Relaxed surfaces of SiC (P63mc)

Miller indices refer to the conventional cell with roughly a = 3.1 Å, c = 10.1 Å. A slab's termination, or an adsorbate's site, needn't be the most stable one. Unless it was free, the lattice is the bulk crystal's, which may come from another functional.

A (11-20) slab (28 C and 28 Si atoms), relaxed in r2SCAN:
56
Lattice="5.3292 0 0 0 10.0717 0 0 0 22.9504" pbc="T T F"
C 0.006 1.847 6.829
C 5.323 6.883 6.829
C 1.746 4.339 6.923
C 3.583 9.375 6.923
Si 5.155 0.109 7.064
Si 1.585 2.607 7.108
Si 0.174 5.145 7.064
Si 3.744 7.643 7.108
Si 4.446 2.506 8.324
Si 0.883 7.542 8.324
C 2.684 1.861 8.386
C 4.433 4.39 8.372
Si 2.675 5.017 8.36
C 2.645 6.897 8.386
C 0.896 9.426 8.372
Si 2.655 10.053 8.36
Si 5.314 0.003 9.943
C 5.323 1.892 9.924
Si 1.776 2.518 9.946
C 1.793 4.411 9.938
Si 0.015 5.039 9.943
C 0.007 6.928 9.924
Si 3.553 7.554 9.946
C 3.536 9.447 9.938
C 2.67 1.881 11.475
Si 4.448 2.513 11.475
C 4.445 4.409 11.475
Si 2.667 5.029 11.475
C 2.659 6.917 11.475
Si 0.881 7.549 11.475
C 0.884 9.445 11.475
Si 2.662 10.065 11.475
Si 5.314 0.003 13.007
C 5.323 1.892 13.026
Si 1.776 2.518 13.004
C 1.793 4.411 13.012
Si 0.015 5.039 13.007
C 0.007 6.928 13.026
Si 3.553 7.554 13.004
C 3.536 9.447 13.012
C 2.684 1.861 14.565
Si 4.446 2.506 14.626
C 4.433 4.39 14.578
Si 2.675 5.017 14.59
C 2.645 6.897 14.565
Si 0.883 7.542 14.626
C 0.896 9.426 14.578
Si 2.655 10.053 14.59
Si 1.585 2.607 15.842
Si 3.744 7.643 15.842
Si 5.155 0.109 15.887
Si 0.174 5.145 15.887
C 1.746 4.339 16.027
C 3.583 9.375 16.027
C 0.006 1.847 16.121
C 5.323 6.883 16.121

A (10-14) slab (24 C and 24 Si atoms), relaxed in r2SCAN with the first 18 atoms held:
48
Lattice="3.0768 0 0 0 14.6643 0 0 0 24.5439" pbc="T T F"
Si 0 6.065 10.363
C 0 1.325 10.52
Si 1.538 12.751 10.973
C 0 4.341 11.125
C 0 11.673 11.125
Si 1.538 1.107 11.583
Si 1.538 8.44 11.583
C 0 7.366 11.74
Si 1.538 4.128 12.194
C 1.538 14.052 12.35
Si 0 10.815 12.804
C 1.538 2.404 12.955
C 1.538 9.736 12.955
Si 0 6.503 13.413
Si 0 13.835 13.413
C 1.538 5.429 13.57
Si 0 2.191 14.024
C 0 12.116 14.18
C 0 6.018 7.218
C 0 0.971 7.495
C 0 7.366 7.527
Si 1.538 1.839 7.577
Si 1.538 5.212 7.888
C 0 11.291 8.068
Si 1.538 12.149 8.185
Si 1.538 7.888 8.459
C 1.538 3.41 8.554
Si 0 0.032 9.094
C 1.538 13.646 9.262
C 1.538 6.265 9.42
Si 0 3.108 9.709
Si 0 10.343 9.66
C 1.538 9.26 9.808
Si 1.538 8.85 14.596
C 0 0.413 14.832
C 0 7.829 14.753
Si 1.538 11.812 15.194
Si 1.538 4.654 15.338
C 0 3.565 15.418
Si 1.538 0.192 15.955
C 1.538 10.131 15.956
Si 0 6.916 16.414
C 1.538 6.011 16.594
C 1.538 13.064 16.692
Si 0 2.359 16.801
Si 0 9.758 17.046
C 1.538 1.573 17.151
Si 0 12.278 17.406

A (10-16) slab (64 C and 64 Si atoms), relaxed in r2SCAN with the first 56 atoms held:
128
Lattice="6.1536 0 0 0 18.8956 0 0 0 24.3179" pbc="T T F"
Si 1.538 0.43 9.937
Si 4.615 0.43 9.937
Si 0 9.878 9.937
Si 3.077 9.878 9.937
C 0 3.691 10.114
C 3.077 3.691 10.114
C 1.538 13.138 10.114
C 4.615 13.138 10.114
Si 1.538 4.778 10.174
Si 4.615 4.778 10.174
C 0 8.042 10.356
C 3.077 8.042 10.356
Si 0 12.723 11.121
Si 3.077 12.723 11.121
C 1.538 15.987 11.303
C 4.615 15.987 11.303
Si 1.538 7.623 11.357
Si 4.615 7.623 11.357
Si 0 17.071 11.357
Si 3.077 17.071 11.357
C 1.538 1.436 11.534
C 4.615 1.436 11.534
C 0 10.884 11.534
C 3.077 10.884 11.534
Si 0 2.524 11.594
Si 3.077 2.524 11.594
C 1.538 5.788 11.777
C 4.615 5.788 11.777
Si 1.538 10.468 12.541
Si 4.615 10.468 12.541
C 0 13.733 12.724
C 3.077 13.733 12.724
Si 0 5.368 12.778
Si 3.077 5.368 12.778
Si 1.538 14.816 12.778
Si 4.615 14.816 12.778
Si 1.538 0.269 13.015
Si 4.615 0.269 13.015
C 1.538 8.629 12.955
C 4.615 8.629 12.955
C 0 18.077 12.955
C 3.077 18.077 12.955
C 0 3.533 13.197
C 3.077 3.533 13.197
Si 0 8.214 13.961
Si 3.077 8.214 13.961
C 1.538 11.478 14.144
C 4.615 11.478 14.144
Si 1.538 3.114 14.198
Si 4.615 3.114 14.198
Si 0 12.562 14.198
Si 3.077 12.562 14.198
C 0 6.375 14.375
C 3.077 6.375 14.375
C 1.538 15.823 14.375
C 4.615 15.823 14.375
C 0 3.918 7.049
C 3.077 3.915 7.039
Si 1.149 0.478 7.066
Si 4.996 0.485 7.058
Si 1.542 4.744 7.318
Si 4.612 4.744 7.317
C 3.081 8.24 7.285
C 6.15 8.241 7.285
Si 0.385 14.251 7.31
Si 2.7 14.273 7.318
C 1.556 17.694 7.329
C 4.592 17.698 7.322
Si 1.539 9.066 7.576
Si 4.615 9.082 7.583
C 3.097 12.585 7.563
C 6.138 12.566 7.558
Si 6.147 17.218 8.18
Si 3.078 17.281 8.234
C 4.609 1.651 8.45
Si 3.078 2.709 8.439
Si 1.542 12.106 8.415
C 1.545 1.651 8.451
Si 6.153 2.739 8.466
Si 4.617 12.163 8.464
C 1.538 5.987 8.677
C 4.616 5.985 8.678
Si 3.078 7.053 8.705
Si 6.153 7.053 8.704
C 6.13 15.419 8.688
C 3.097 15.451 8.697
C 1.539 10.305 8.936
C 4.615 10.328 8.938
Si 1.54 14.972 9.717
Si 4.611 14.968 9.691
C 0 18.232 9.88
C 3.076 18.259 9.901
Si 0.019 16.931 14.422
Si 3.07 16.89 14.437
C 4.596 1.266 14.534
C 1.559 1.306 14.703
Si 4.613 6.05 15.408
Si 1.538 5.958 15.455
Si 6.082 0.957 15.626
C 0.002 9.275 15.564
C 3.074 9.271 15.565
Si 3.152 0.84 15.68
Si 1.541 10.32 15.662
Si 4.611 10.317 15.665
C 4.606 4.285 15.771
C 0.012 13.522 15.775
C 1.532 4.073 15.88
C 3.076 13.69 15.95
Si 4.696 14.638 15.887
Si 1.465 14.671 15.89
C 0.029 18.086 15.985
C 3.075 17.839 16.124
Si 3.165 3.544 16.593
Si 6.049 3.565 16.603
Si 0.004 7.875 16.746
Si 3.073 7.873 16.748
Si 4.725 17.38 16.747
C 1.538 7.039 16.941
C 4.615 7.063 16.944
C 3.87 1.95 17.009
C 5.353 1.969 17.024
Si 0 12.166 17.008
Si 3.075 12.2 17.047
C 0.69 15.865 17.136
C 1.543 11.338 17.217
C 4.608 11.342 17.213
C 5.437 15.763 17.204
Si 1.445 17.599 17.199

A (10-15) slab (56 C and 56 Si atoms), relaxed in r2SCAN with the first 44 atoms held:
112
Lattice="6.1536 0 0 1.5384 16.7016 0 0 0 24.3997" pbc="T T F"
Si 3.077 10.325 10.175
Si 6.154 10.325 10.175
C 3.077 8.532 10.749
C 6.154 8.532 10.749
Si 1.538 5.264 10.844
Si 4.615 5.264 10.844
C 3.077 4.175 10.877
C 6.154 4.175 10.877
Si 1.538 0.911 10.978
Si 4.615 0.911 10.978
C 1.538 16.528 11.016
C 4.615 16.528 11.016
Si 3.077 13.261 11.112
Si 6.154 13.261 11.112
C 3.077 11.463 11.681
C 6.154 11.463 11.681
Si 1.538 8.199 11.781
Si 4.615 8.199 11.781
C 1.538 6.406 12.356
C 4.615 6.406 12.356
C 1.538 2.05 12.484
C 4.615 2.05 12.484
Si 3.077 3.138 12.451
Si 6.154 3.138 12.451
C 3.077 14.403 12.623
C 6.154 14.403 12.623
Si 1.538 15.487 12.585
Si 4.615 15.487 12.585
Si 1.538 11.135 12.719
Si 4.615 11.135 12.719
C 1.538 9.338 13.287
C 4.615 9.338 13.287
Si 3.077 6.074 13.388
Si 6.154 6.074 13.388
C 3.077 4.281 13.962
C 6.154 4.281 13.962
Si 1.538 1.013 14.058
Si 4.615 1.013 14.058
C 1.538 16.626 14.091
C 4.615 16.626 14.091
C 1.538 12.277 14.23
C 4.615 12.277 14.23
Si 3.077 13.362 14.192
Si 6.154 13.362 14.192
Si 3.455 14.598 7.124
Si 5.776 14.599 7.123
C 3.078 2.145 7.293
C 6.153 2.149 7.281
C 3.063 12.952 7.602
C 6.167 12.953 7.601
C 3.077 3.618 7.673
C 6.153 3.623 7.675
C 3.073 8.471 7.695
C 6.158 8.47 7.695
Si 1.54 4.708 7.82
Si 4.613 4.707 7.822
Si 1.534 1.254 7.856
Si 4.619 1.254 7.859
Si 1.539 9.335 7.916
Si 4.615 9.316 7.912
C 3.047 16.015 8.302
C 6.183 16.015 8.302
Si 4.616 12.48 8.463
Si 1.538 12.551 8.509
C 1.539 6.146 9.146
C 4.615 6.147 9.145
Si 3.075 7.291 9.099
Si 6.155 7.29 9.099
C 1.538 10.732 9.127
C 4.615 10.703 9.128
Si 1.538 15.513 9.406
Si 4.615 15.499 9.43
Si 3.076 2.969 9.494
Si 6.155 2.972 9.496
C 1.537 1.995 9.568
C 4.616 1.998 9.573
C 4.616 13.637 10.045
C 1.538 13.671 10.057
Si 3.078 8.99 14.33
Si 6.152 8.989 14.329
Si 1.539 4.004 14.937
C 3.078 7.166 14.937
C 6.152 7.165 14.937
Si 4.615 3.902 15.002
C 1.538 2.279 15.43
C 4.615 2.072 15.614
C 3.077 14.485 15.696
Si 1.619 15.637 15.713
Si 4.535 15.637 15.713
C 3.078 10.184 15.839
C 6.153 10.181 15.839
Si 1.535 11.236 15.851
Si 4.619 11.237 15.85
C 6.154 14.674 15.874
Si 1.539 6.835 16.028
Si 4.615 6.816 16.032
C 1.539 5.024 16.536
Si 2.982 1.988 16.571
Si 6.248 1.987 16.57
C 4.615 4.98 16.582
C 0.848 0.236 16.913
C 2.229 0.236 16.912
Si 3.077 13.215 17.019
Si 3.078 8.859 17.116
Si 6.152 8.857 17.117
Si 6.154 13.256 17.058
C 1.532 12.407 17.287
C 4.621 12.407 17.287
Si 3.052 4.313 17.38
Si 6.178 4.312 17.373
C 1.539 8.066 17.39
C 4.615 8.056 17.386

A (21-30) slab (44 C and 44 Si atoms), relaxed in r2SCAN:
88
Lattice="8.1405 0 0 0 10.0717 0 0 0 24.4627" pbc="T T F"
C 0.603 9.369 6.935
Si 0.738 7.651 7.104
C 2.345 1.856 7.171
C 2.329 6.874 7.156
Si 2.115 0.12 7.358
Si 2.486 5.142 7.415
C 4.049 4.337 7.593
Si 3.837 2.601 7.76
C 5.84 9.389 7.956
Si 7.501 0.072 8.073
C 7.504 6.829 8.056
Si 5.862 7.671 8.078
C 7.561 1.893 8.21
Si 1.113 2.476 8.43
Si 7.619 5.035 8.402
C 1.164 4.377 8.475
Si 2.916 7.55 8.786
C 2.927 9.431 8.843
C 4.682 1.869 9.219
Si 4.668 5.01 9.182
C 4.637 6.89 9.199
Si 4.662 10.061 9.171
Si 6.442 2.481 9.495
C 6.396 4.387 9.564
Si 0.015 7.588 9.911
C 8.131 9.453 9.865
Si 1.727 0.011 10.205
C 1.751 1.899 10.203
Si 1.769 5.037 10.237
C 1.753 6.923 10.184
Si 3.487 2.51 10.566
C 3.508 4.408 10.559
Si 5.221 7.565 10.893
C 5.218 9.449 10.889
Si 6.969 0.001 11.206
C 6.974 1.889 11.236
C 6.97 6.92 11.211
Si 6.985 5.035 11.257
Si 0.583 2.509 11.542
C 0.589 4.409 11.554
Si 2.317 7.551 11.887
C 2.328 9.445 11.882
C 4.08 1.883 12.243
Si 4.07 5.033 12.238
C 4.06 6.919 12.22
Si 4.071 10.069 12.225
Si 5.824 2.515 12.575
C 5.813 4.41 12.58
Si 7.558 7.545 12.921
C 7.551 9.445 12.908
C 1.166 6.924 13.227
Si 1.156 10.071 13.206
C 1.17 1.884 13.252
Si 1.171 5.037 13.256
Si 2.92 2.53 13.57
C 2.922 4.413 13.574
Si 4.653 7.546 13.897
C 4.632 9.444 13.904
Si 6.372 0.001 14.226
C 6.387 1.887 14.278
Si 6.413 5.047 14.258
C 6.39 6.935 14.259
Si 8.126 2.552 14.552
C 0.01 4.417 14.598
C 1.745 9.423 14.898
Si 1.698 7.517 14.967
C 3.459 6.905 15.243
C 3.504 1.854 15.263
Si 3.479 5.025 15.291
Si 3.473 10.046 15.28
C 5.213 4.396 15.62
Si 5.224 2.514 15.676
Si 7.028 7.512 16.032
C 6.976 9.413 15.988
Si 0.521 10.07 16.061
C 0.58 6.929 16.252
C 0.636 1.793 16.407
Si 2.279 2.636 16.384
Si 0.64 5.108 16.389
C 2.3 4.353 16.506
Si 4.304 7.637 16.702
C 4.092 9.373 16.869
Si 5.655 0.106 17.048
Si 6.025 5.156 17.105
C 5.811 1.838 17.307
C 5.795 6.892 17.292
Si 7.402 2.616 17.359
C 7.537 4.334 17.528

A (10-13) slab (20 C and 20 Si atoms), relaxed in r2SCAN with the first 16 atoms held:
40
Lattice="3.0768 0 0 1.5384 12.8585 0 0 0 23.3258" pbc="T T F"
Si 3.077 1.5 9.857
Si 3.077 4.576 10.03
C 1.538 0.454 10.16
Si 3.077 7.653 10.204
C 3.077 2.983 11.034
Si 1.538 10.177 11.074
C 3.077 6.055 11.204
C 3.077 9.137 11.382
Si 3.077 12.702 11.944
Si 1.538 2.919 12.117
C 1.538 11.656 12.248
Si 1.538 5.996 12.292
C 1.538 1.327 13.121
Si 3.077 8.52 13.161
C 1.538 4.398 13.291
C 1.538 7.48 13.469
C 3.077 7.103 7.127
Si 3.077 0.489 7.177
C 3.077 8.489 7.211
C 3.077 12.502 7.19
Si 1.538 3.17 7.827
Si 1.538 6.409 7.909
C 3.077 2.168 7.965
Si 1.538 9.147 8.046
C 1.538 4.709 8.86
Si 3.077 11.769 8.898
C 1.538 7.703 9.248
C 1.538 10.721 9.186
Si 1.538 11.039 14.018
Si 3.077 1.205 14.174
C 3.077 10.044 14.302
Si 3.077 4.397 14.423
C 1.538 12.515 15.165
C 3.077 2.715 15.442
C 3.077 5.908 15.435
Si 1.538 6.887 15.401
Si 3.077 9.34 16.054
Si 1.538 2.037 16.252
Si 3.077 12.356 16.318
C 1.538 8.489 16.354

A (10-17) slab (72 C and 72 Si atoms), relaxed in r2SCAN with the first 52 atoms held:
144
Lattice="6.1536 0 0 1.5384 21.1978 0 0 0 24.7192" pbc="T T F"
Si 1.538 14.212 10.263
Si 4.615 14.212 10.263
C 3.077 17.454 10.658
C 6.154 17.454 10.658
Si 1.538 18.535 10.791
Si 4.615 18.535 10.791
Si 1.538 2.441 10.896
Si 4.615 2.441 10.896
Si 3.077 7.545 11.002
Si 6.154 7.545 11.002
C 1.538 0.582 11.192
C 4.615 0.582 11.192
C 3.077 5.682 11.291
C 6.154 5.682 11.291
C 1.538 10.79 11.403
C 4.615 10.79 11.403
Si 3.077 11.867 11.529
Si 6.154 11.867 11.529
C 1.538 15.109 11.924
C 4.615 15.109 11.924
Si 3.077 16.19 12.057
Si 6.154 16.19 12.057
Si 3.077 0.096 12.162
Si 6.154 0.096 12.162
Si 1.538 5.2 12.268
Si 4.615 5.2 12.268
C 1.538 19.435 12.458
C 4.615 19.435 12.458
C 1.538 3.338 12.557
C 4.615 3.338 12.557
C 3.077 8.445 12.669
C 6.154 8.445 12.669
Si 1.538 9.523 12.795
Si 4.615 9.523 12.795
C 3.077 12.764 13.19
C 6.154 12.764 13.19
Si 1.538 13.845 13.323
Si 4.615 13.845 13.323
Si 3.077 18.949 13.428
Si 6.154 18.949 13.428
Si 3.077 2.856 13.534
Si 6.154 2.856 13.534
C 3.077 17.09 13.724
C 6.154 17.09 13.724
C 3.077 0.993 13.823
C 6.154 0.993 13.823
C 1.538 6.1 13.935
C 4.615 6.1 13.935
Si 3.077 7.178 14.061
Si 6.154 7.178 14.061
C 1.538 10.42 14.456
C 4.615 10.42 14.456
C 3.073 3.341 6.906
C 6.159 3.342 6.902
Si 1.54 4.13 7.244
Si 4.615 4.108 7.237
Si 3.462 9.328 7.305
Si 5.777 9.345 7.319
Si 1.924 14.462 7.412
Si 4.228 14.458 7.412
C 3.061 7.641 7.46
C 6.177 7.655 7.462
C 1.515 12.77 7.546
C 4.634 12.766 7.552
C 3.077 17.897 7.624
C 6.153 17.893 7.613
Si 1.533 18.713 7.954
Si 4.62 18.715 7.953
Si 6.156 1.94 8.111
Si 3.076 1.953 8.138
C 1.541 0.987 8.203
C 4.614 0.989 8.201
Si 4.62 7.086 8.26
Si 1.54 7.151 8.332
Si 3.071 12.229 8.369
Si 6.155 12.29 8.431
C 1.539 5.31 8.672
C 4.617 5.28 8.666
C 3.051 10.402 8.755
C 6.174 10.433 8.767
C 1.53 15.535 8.865
C 4.623 15.534 8.867
Si 3.076 16.627 8.946
Si 6.154 16.598 8.918
C 1.539 19.844 9.402
C 4.615 19.844 9.401
Si 3.077 20.927 9.486
Si 6.154 20.927 9.485
Si 3.074 4.769 9.625
Si 6.158 4.768 9.624
Si 1.534 9.881 9.727
Si 4.616 9.873 9.754
C 6.155 2.922 9.949
C 3.076 2.925 9.95
C 1.538 8.035 10.046
C 4.616 8.012 10.027
C 3.077 13.126 10.135
C 6.153 13.152 10.158
Si 3.096 11.522 14.578
Si 6.147 11.481 14.59
Si 1.528 16.589 14.68
Si 4.626 16.576 14.694
Si 1.559 0.508 14.77
Si 4.593 0.509 14.77
C 1.518 14.731 14.909
C 4.637 14.753 15.084
C 3.094 19.86 15.122
C 6.131 19.862 15.12
C 3.076 3.774 15.196
C 6.153 3.783 15.206
Si 1.549 4.844 15.354
Si 4.603 4.844 15.354
C 3.089 8.022 15.704
C 6.153 8.181 15.89
Si 1.62 9.136 15.89
Si 4.542 9.17 15.893
Si 6.23 14.225 16.027
Si 3.005 14.349 15.98
Si 1.533 19.448 16.101
C 3.108 12.564 16.221
Si 4.613 19.34 16.159
Si 6.153 2.386 16.322
C 6.151 12.307 16.34
C 1.526 17.667 16.338
C 4.609 17.444 16.435
C 1.558 1.515 16.541
C 4.594 1.516 16.541
Si 3.076 2.624 16.653
Si 3.077 6.583 16.836
Si 6.151 6.616 16.874
Si 1.649 11.806 16.929
C 1.53 5.737 16.982
C 4.621 5.732 16.986
Si 2.97 16.889 17.119
Si 6.242 16.867 17.113
C 3.767 10.272 17.216
C 2.358 10.163 17.282
Si 4.522 11.995 17.405
C 2.279 15.272 17.436
C 6.946 15.252 17.419
Si 3.078 21.175 17.554
Si 6.149 21.176 17.555
C 1.536 20.374 17.701
C 4.613 20.353 17.705

A (10-15) slab (56 C and 56 Si atoms), relaxed in r2SCAN with the first 44 atoms held:
112
Lattice="6.1536 0 0 1.5384 16.7016 0 0 0 24.9681" pbc="T T F"
C 1.538 10.658 10.648
C 4.615 10.658 10.648
Si 3.077 7.39 10.744
Si 6.154 7.39 10.744
C 1.538 6.301 10.776
C 4.615 6.301 10.776
C 1.538 1.952 10.916
C 4.615 1.952 10.916
Si 3.077 3.037 10.877
Si 6.154 3.037 10.877
Si 1.538 15.386 11.011
Si 4.615 15.386 11.011
C 1.538 13.589 11.58
C 4.615 13.589 11.58
Si 3.077 10.325 11.681
Si 6.154 10.325 11.681
C 3.077 8.532 12.255
C 6.154 8.532 12.255
C 3.077 4.175 12.383
C 6.154 4.175 12.383
Si 1.538 5.264 12.35
Si 4.615 5.264 12.35
Si 1.538 0.911 12.484
Si 4.615 0.911 12.484
C 1.538 16.528 12.522
C 4.615 16.528 12.522
Si 3.077 13.261 12.618
Si 6.154 13.261 12.618
C 3.077 11.463 13.187
C 6.154 11.463 13.187
Si 1.538 8.199 13.287
Si 4.615 8.199 13.287
C 1.538 6.406 13.862
C 4.615 6.406 13.862
C 1.538 2.05 13.99
C 4.615 2.05 13.99
Si 3.077 3.138 13.957
Si 6.154 3.138 13.957
C 3.077 14.403 14.129
C 6.154 14.403 14.129
Si 1.538 15.487 14.091
Si 4.615 15.487 14.091
Si 1.538 11.135 14.225
Si 4.615 11.135 14.225
Si 2.173 16.613 7.085
C 1.57 14.947 7.406
C 1.581 10.635 7.595
C 4.647 10.623 7.58
C 3.931 16.472 7.623
Si 2.903 2.827 7.684
C 1.549 6.236 7.737
C 4.624 6.24 7.73
Si 3.118 11.493 7.789
Si 6.188 11.461 7.784
Si 0.365 2.92 7.867
Si 3.088 7.082 7.916
Si 6.161 7.078 7.923
C 3.01 0.929 8.333
C 6.15 1.168 8.343
Si 3.063 14.76 8.446
Si 6.396 14.607 8.502
C 6.17 12.846 9.009
C 3.15 12.896 8.992
C 3.089 8.467 9.138
C 6.167 8.469 9.139
Si 1.555 9.528 9.082
Si 4.629 9.529 9.082
Si 1.559 5.145 9.23
Si 4.609 5.107 9.189
C 3.069 4.011 9.272
C 6.17 4.071 9.302
Si 4.603 0.806 9.353
Si 1.521 0.807 9.463
C 6.143 15.725 9.956
Si 1.583 12.484 10.065
Si 4.637 12.478 10.077
C 3.061 15.728 10.053
C 1.554 9.33 14.807
C 4.599 9.33 14.806
Si 3.077 5.993 14.936
Si 6.153 6.073 14.864
C 6.154 4.309 15.362
C 1.539 16.596 15.527
Si 1.465 1.023 15.558
Si 4.69 1.022 15.557
C 3.077 0.057 15.693
C 3.077 4.191 15.652
C 1.541 12.331 15.733
C 4.613 12.334 15.731
Si 3.073 13.402 15.761
Si 6.158 13.399 15.765
Si 3.077 9.006 15.917
Si 6.153 9.096 15.855
C 6.153 7.354 16.358
C 3.077 7.139 16.511
Si 1.381 3.887 16.575
Si 4.772 3.886 16.575
C 0.837 2.135 16.939
C 5.316 2.134 16.937
Si 1.542 11.035 17.023
Si 4.612 11.039 17.022
Si 4.615 15.397 16.956
Si 1.538 15.531 17.12
C 3.069 14.581 17.164
C 6.161 14.581 17.164
Si 1.44 6.713 17.267
Si 4.713 6.712 17.267
C 3.077 10.212 17.294
C 6.153 10.236 17.292
C 0.725 5.152 17.816
C 5.429 5.151 17.817
Si 6.154 1.135 18.287

A (10-15) slab (56 C and 56 Si atoms), relaxed in r2SCAN with the first 44 atoms held:
112
Lattice="6.1536 0 0 1.5384 16.7016 0 0 0 24.9681" pbc="T T F"
C 1.538 10.658 10.648
C 4.615 10.658 10.648
Si 3.077 7.39 10.744
Si 6.154 7.39 10.744
C 1.538 6.301 10.776
C 4.615 6.301 10.776
C 1.538 1.952 10.916
C 4.615 1.952 10.916
Si 3.077 3.037 10.877
Si 6.154 3.037 10.877
Si 1.538 15.386 11.011
Si 4.615 15.386 11.011
C 1.538 13.589 11.58
C 4.615 13.589 11.58
Si 3.077 10.325 11.681
Si 6.154 10.325 11.681
C 3.077 8.532 12.255
C 6.154 8.532 12.255
C 3.077 4.175 12.383
C 6.154 4.175 12.383
Si 1.538 5.264 12.35
Si 4.615 5.264 12.35
Si 1.538 0.911 12.484
Si 4.615 0.911 12.484
C 1.538 16.528 12.522
C 4.615 16.528 12.522
Si 3.077 13.261 12.618
Si 6.154 13.261 12.618
C 3.077 11.463 13.187
C 6.154 11.463 13.187
Si 1.538 8.199 13.287
Si 4.615 8.199 13.287
C 1.538 6.406 13.862
C 4.615 6.406 13.862
C 1.538 2.05 13.99
C 4.615 2.05 13.99
Si 3.077 3.138 13.957
Si 6.154 3.138 13.957
C 3.077 14.403 14.129
C 6.154 14.403 14.129
Si 1.538 15.487 14.091
Si 4.615 15.487 14.091
Si 1.538 11.135 14.225
Si 4.615 11.135 14.225
Si 2.164 16.613 7.113
C 1.571 14.947 7.407
C 1.579 10.635 7.595
C 4.645 10.623 7.58
C 3.931 16.478 7.612
Si 2.849 2.821 7.734
C 1.547 6.237 7.739
C 4.622 6.241 7.734
Si 6.374 2.948 7.773
Si 3.116 11.492 7.786
Si 6.186 11.46 7.782
Si 3.086 7.082 7.919
Si 6.16 7.079 7.923
C 3.004 0.941 8.329
C 6.147 1.173 8.35
Si 3.07 14.759 8.446
Si 6.388 14.605 8.499
C 6.169 12.845 9.009
C 3.149 12.898 8.99
C 3.088 8.468 9.139
C 6.166 8.469 9.14
Si 1.554 9.529 9.082
Si 4.627 9.53 9.081
Si 1.548 5.137 9.225
Si 4.614 5.108 9.192
C 3.07 4.01 9.274
C 6.167 4.062 9.3
Si 4.604 0.807 9.356
Si 1.509 0.814 9.464
C 6.142 15.725 9.954
Si 1.583 12.483 10.064
Si 4.636 12.477 10.077
C 3.063 15.73 10.052
C 1.554 9.331 14.807
C 4.599 9.331 14.807
Si 3.077 5.994 14.938
Si 6.153 6.073 14.864
C 6.154 4.309 15.364
C 1.539 16.597 15.528
Si 1.465 1.023 15.558
Si 4.689 1.022 15.557
C 3.077 0.057 15.694
C 3.077 4.191 15.652
C 1.541 12.331 15.732
C 4.613 12.334 15.731
Si 3.073 13.401 15.761
Si 6.158 13.399 15.764
Si 3.077 9.007 15.919
Si 6.153 9.097 15.856
C 6.154 7.354 16.357
C 3.077 7.14 16.515
Si 1.381 3.887 16.576
Si 4.772 3.887 16.576
C 0.84 2.135 16.94
C 5.314 2.134 16.939
Si 1.542 11.036 17.024
Si 4.612 11.04 17.023
Si 4.616 15.395 16.956
Si 1.539 15.529 17.118
C 3.069 14.578 17.167
C 6.162 14.579 17.167
Si 1.44 6.714 17.266
Si 4.713 6.714 17.266
C 3.078 10.214 17.295
C 6.153 10.237 17.294
C 0.724 5.152 17.817
C 5.429 5.152 17.817
Si 6.153 1.132 18.281

A (11-26) slab (40 C and 40 Si atoms), relaxed in r2SCAN with the first 28 atoms held:
80
Lattice="5.3292 0 0 0 13.6617 0 0 0 24.9158" pbc="T T F"
Si 0 3.267 10.684
Si 2.665 10.098 10.684
C 2.665 5.699 10.825
C 0 12.53 10.825
Si 4.441 6.163 11.251
Si 3.553 12.994 11.251
C 0.888 1.769 11.397
C 1.776 8.599 11.397
Si 2.665 2.228 11.818
Si 0 9.059 11.818
C 0 4.659 11.959
C 2.665 11.49 11.959
Si 1.776 5.124 12.385
Si 0.888 11.955 12.385
C 3.553 0.729 12.531
C 4.441 7.56 12.531
Si 0 1.189 12.952
Si 2.665 8.019 12.952
C 2.665 3.62 13.093
C 0 10.451 13.093
Si 4.441 4.085 13.519
Si 3.553 10.915 13.519
C 1.776 6.521 13.665
C 0.888 13.351 13.665
Si 2.665 0.149 14.086
Si 0 6.98 14.086
C 0 2.58 14.227
C 2.665 9.411 14.227
C 0.771 6.691 7.223
C 1.894 13.522 7.223
C 2.276 1.217 7.494
Si 2.534 6.367 7.529
C 0.389 8.048 7.494
Si 0.13 13.198 7.529
C 3.512 4.947 7.95
C 4.482 11.778 7.95
Si 0.935 2.341 8.007
Si 1.729 9.172 8.007
Si 5.231 5.431 8.357
Si 2.762 12.262 8.357
C 5.16 1.021 8.577
C 2.834 7.852 8.577
Si 3.43 1.377 8.999
C 0.881 3.885 9.041
Si 4.564 8.208 8.999
C 1.784 10.716 9.041
Si 2.676 4.339 9.468
Si 5.318 11.17 9.468
C 0.026 6.708 9.779
C 2.639 13.539 9.779
Si 0.874 0.364 10.143
Si 1.791 7.195 10.143
C 3.515 2.825 10.232
C 4.479 9.656 10.232
Si 1.768 3.049 14.653
Si 0.897 9.88 14.653
C 4.468 5.482 14.804
C 3.526 12.312 14.804
Si 2.692 5.942 15.196
Si 5.302 12.773 15.196
C 2.674 1.567 15.356
C 5.32 8.398 15.356
Si 4.445 2.04 15.819
Si 3.548 8.87 15.819
C 1.758 4.437 15.927
C 0.907 11.268 15.927
C 0.023 0.538 16.518
Si 0.029 4.897 16.459
C 2.642 7.369 16.518
Si 2.636 11.728 16.459
Si 1.815 0.752 16.757
Si 0.85 7.583 16.757
C 4.434 3.405 17.002
C 3.56 10.236 17.002
Si 2.938 4.25 17.332
Si 5.056 11.081 17.332
C 5.305 6.341 17.628
C 2.689 13.172 17.628
Si 3.54 6.42 17.88
Si 4.454 13.251 17.88
